Relaxed surfaces of LaNiAsO (P4/nmm)

Miller indices refer to the conventional cell with roughly a = 4.2 Å, c = 8.0 Å. A slab's termination, or an adsorbate's site, needn't be the most stable one. Unless it was free, the lattice is the bulk crystal's, which may come from another functional.

A (102) slab (6 As, 6 La, 6 Ni and 6 O atoms), relaxed in r2SCAN:
24
Lattice="4.0994 0 0 0 11.6623 0 0 0 22.9284" pbc="T T F"
O 1.019 3.762 7.989
Ni 1.033 9.533 8.209
As 3.081 10.475 8.336
La 1.02 1.478 8.56
As 1.035 7.287 8.637
La 3.07 4.593 8.741
Ni 3.086 8.26 9.062
O 3.069 2.306 9.323
O 1.018 0.828 10.772
Ni 1.003 6.525 10.911
La 1.016 10.135 11.223
As 3.054 7.487 11.333
As 1.012 4.303 11.582
La 3.067 1.655 11.693
Ni 3.061 5.265 12.004
O 3.066 10.962 12.144
O 1.014 9.484 13.593
Ni 1.014 3.53 13.854
La 1.014 7.197 14.175
As 3.063 4.504 14.279
La 3.064 10.313 14.356
As 1.014 1.316 14.579
Ni 3.064 2.258 14.707
O 3.064 8.029 14.927

A (102) slab with H added as an adsorbate (12 As, 1 H, 12 La, 12 Ni and 12 O atoms), relaxed in r2SCAN with the first 24 atoms held:
49
Lattice="8.1987 0 0 0 11.6623 0 0 0 22.9284" pbc="T T F"
O 1.019 3.762 6.739
O 5.119 3.762 6.739
Ni 1.033 9.533 6.959
Ni 5.132 9.533 6.959
As 3.081 10.475 7.086
As 7.181 10.475 7.086
La 1.02 1.478 7.31
La 5.119 1.478 7.31
As 1.035 7.287 7.387
As 5.135 7.287 7.387
La 3.07 4.593 7.491
La 7.17 4.593 7.491
Ni 3.086 8.26 7.812
Ni 7.185 8.26 7.812
O 3.069 2.306 8.073
O 7.168 2.306 8.073
O 1.018 0.828 9.522
O 5.117 0.828 9.522
Ni 1.003 6.525 9.661
Ni 5.102 6.525 9.661
La 1.016 10.135 9.973
La 5.115 10.135 9.973
As 1.012 4.303 10.332
As 5.111 4.303 10.332
As 3.054 7.487 10.139
As 7.153 7.506 10.105
La 3.067 1.685 10.438
La 7.166 1.668 10.444
Ni 7.16 5.274 10.749
Ni 3.061 5.266 10.819
O 7.165 10.95 10.914
O 3.066 10.977 10.907
O 1.059 9.476 12.398
O 5.07 9.476 12.398
Ni 1.032 3.571 12.616
Ni 5.099 3.571 12.617
La 0.919 7.148 12.805
La 5.208 7.148 12.806
As 7.165 4.533 13.034
As 3.065 4.57 13.119
La 7.164 10.333 13.101
La 3.064 10.457 13.093
As 1.018 1.332 13.303
As 5.113 1.332 13.303
Ni 7.164 2.281 13.444
Ni 3.065 2.292 13.464
O 7.164 7.998 13.627
O 3.064 8.041 14.012
H 3.062 7.705 14.914

A (102) slab with H added as an adsorbate (12 As, 1 H, 12 La, 12 Ni and 12 O atoms), relaxed in r2SCAN with the first 24 atoms held:
49
Lattice="8.1987 0 0 0 11.6623 0 0 0 22.9284" pbc="T T F"
O 1.019 3.762 6.739
O 5.119 3.762 6.739
Ni 1.033 9.533 6.959
Ni 5.132 9.533 6.959
As 3.081 10.475 7.086
As 7.181 10.475 7.086
La 1.02 1.478 7.31
La 5.119 1.478 7.31
As 1.035 7.287 7.387
As 5.135 7.287 7.387
La 3.07 4.593 7.491
La 7.17 4.593 7.491
Ni 3.086 8.26 7.812
Ni 7.185 8.26 7.812
O 3.069 2.306 8.073
O 7.168 2.306 8.073
O 1.018 0.828 9.522
O 5.117 0.828 9.522
Ni 1.003 6.525 9.661
Ni 5.102 6.525 9.661
La 1.016 10.135 9.973
La 5.115 10.135 9.973
As 1.012 4.303 10.332
As 5.111 4.303 10.332
As 3.053 7.463 10.103
As 7.152 7.513 10.092
La 3.065 1.661 10.44
La 7.165 1.66 10.423
Ni 7.162 5.286 10.723
Ni 3.065 5.251 10.83
O 3.063 10.965 10.895
O 7.163 10.974 10.901
O 1.014 9.497 12.349
O 5.103 9.496 12.347
Ni 1.029 3.561 12.612
Ni 5.052 3.555 12.612
La 1.021 7.216 12.946
La 5.088 7.217 12.945
As 7.14 4.512 12.958
As 3.042 4.524 13.134
La 7.157 10.311 13.107
La 3.058 10.354 13.118
As 0.969 1.342 13.206
As 5.131 1.338 13.216
Ni 7.147 2.309 13.466
Ni 3.049 2.19 13.667
O 7.157 8.034 13.685
O 3.058 8.073 13.7
H 3.043 1.083 14.659

A (102) slab with H added as an adsorbate (12 As, 1 H, 12 La, 12 Ni and 12 O atoms), relaxed in r2SCAN with the first 24 atoms held:
49
Lattice="8.1987 0 0 0 11.6623 0 0 0 22.9284" pbc="T T F"
O 1.019 3.762 6.739
O 5.119 3.762 6.739
Ni 1.033 9.533 6.959
Ni 5.132 9.533 6.959
As 3.081 10.475 7.086
As 7.181 10.475 7.086
La 1.02 1.478 7.31
La 5.119 1.478 7.31
As 1.035 7.287 7.387
As 5.135 7.287 7.387
La 3.07 4.593 7.491
La 7.17 4.593 7.491
Ni 3.086 8.26 7.812
Ni 7.185 8.26 7.812
O 3.069 2.306 8.073
O 7.168 2.306 8.073
O 1.018 0.828 9.522
O 5.117 0.828 9.522
Ni 1.003 6.525 9.661
Ni 5.102 6.525 9.661
La 1.016 10.135 9.973
La 5.115 10.135 9.973
As 1.012 4.303 10.332
As 5.111 4.303 10.332
As 3.055 7.492 10.087
As 7.153 7.499 10.086
La 3.096 1.665 10.434
La 7.157 1.662 10.429
Ni 3.045 5.271 10.77
Ni 7.144 5.277 10.753
O 3.06 10.983 10.918
O 7.197 10.97 10.906
O 5.143 9.472 12.331
O 1.044 9.51 12.36
Ni 1.19 3.542 12.621
Ni 5.281 3.564 12.588
La 1.06 7.201 12.923
La 5.159 7.184 12.923
As 3.228 4.515 13.04
As 7.333 4.505 13.014
La 3.11 10.303 13.116
La 7.185 10.303 13.111
As 5.251 1.296 13.211
Ni 7.309 2.246 13.34
Ni 3.217 2.255 13.364
O 3.103 8.028 13.679
O 7.198 8.024 13.678
As 1.158 1.363 13.786
H 1.147 1.647 15.295

A (102) slab with S added as an adsorbate (12 As, 12 La, 12 Ni, 12 O and 1 S atoms), relaxed in r2SCAN with the first 24 atoms held:
49
Lattice="8.1987 0 0 0 11.6623 0 0 0 22.9284" pbc="T T F"
O 1.019 3.762 6.739
O 5.119 3.762 6.739
Ni 1.033 9.533 6.959
Ni 5.132 9.533 6.959
As 3.081 10.475 7.086
As 7.181 10.475 7.086
La 1.02 1.478 7.31
La 5.119 1.478 7.31
As 1.035 7.287 7.387
As 5.135 7.287 7.387
La 3.07 4.593 7.491
La 7.17 4.593 7.491
Ni 3.086 8.26 7.812
Ni 7.185 8.26 7.812
O 3.069 2.306 8.073
O 7.168 2.306 8.073
O 1.018 0.828 9.522
O 5.117 0.828 9.522
Ni 1.003 6.525 9.661
Ni 5.102 6.525 9.661
La 1.016 10.135 9.973
La 5.115 10.135 9.973
As 1.012 4.303 10.332
As 5.111 4.303 10.332
As 3.051 7.474 10.088
As 7.15 7.502 10.076
La 7.144 1.648 10.422
La 3.053 1.647 10.45
Ni 3.086 5.261 10.798
Ni 7.181 5.284 10.761
O 3.049 10.967 10.879
O 7.145 10.968 10.905
O 0.974 9.489 12.336
O 5.101 9.491 12.352
Ni 4.871 3.544 12.6
Ni 0.8 3.634 12.595
La 0.97 7.213 12.936
La 5.055 7.219 12.927
As 6.936 4.552 12.994
As 0.794 1.385 13.143
As 2.864 4.507 13.087
La 3.018 10.323 13.138
La 7.133 10.309 13.128
As 4.993 1.333 13.215
Ni 6.975 2.335 13.395
Ni 2.932 2.252 13.69
O 3.022 8.029 13.679
O 7.128 8.029 13.686
S 1.955 0.738 15.026

A (102) slab with S added as an adsorbate (12 As, 12 La, 12 Ni, 12 O and 1 S atoms), relaxed in r2SCAN with the first 24 atoms held:
49
Lattice="8.1987 0 0 0 11.6623 0 0 0 22.9284" pbc="T T F"
O 1.019 3.762 6.739
O 5.119 3.762 6.739
Ni 1.033 9.533 6.959
Ni 5.132 9.533 6.959
As 3.081 10.475 7.086
As 7.181 10.475 7.086
La 1.02 1.478 7.31
La 5.119 1.478 7.31
As 1.035 7.287 7.387
As 5.135 7.287 7.387
La 3.07 4.593 7.491
La 7.17 4.593 7.491
Ni 3.086 8.26 7.812
Ni 7.185 8.26 7.812
O 3.069 2.306 8.073
O 7.168 2.306 8.073
O 1.018 0.828 9.522
O 5.117 0.828 9.522
Ni 1.003 6.525 9.661
Ni 5.102 6.525 9.661
La 1.016 10.135 9.973
La 5.115 10.135 9.973
As 1.012 4.303 10.332
As 5.111 4.303 10.332
As 3.057 7.481 10.067
As 7.15 7.483 10.067
La 7.159 1.622 10.446
La 3.086 1.621 10.45
Ni 3.052 5.271 10.774
Ni 7.148 5.273 10.772
O 3.071 10.955 10.869
O 7.178 10.953 10.87
O 1.033 9.451 12.276
O 5.134 9.49 12.358
Ni 5.206 3.634 12.58
Ni 1.109 3.667 12.621
La 1.041 7.224 12.987
La 5.142 7.255 12.964
As 5.185 1.37 13.111
As 3.162 4.568 13.08
As 7.245 4.567 13.075
La 3.039 10.323 13.166
La 7.234 10.327 13.167
As 1.088 1.326 13.326
Ni 3.125 2.317 13.336
Ni 7.257 2.316 13.323
O 3.08 8.033 13.69
O 7.195 8.036 13.693
S 1.05 11.528 15.084
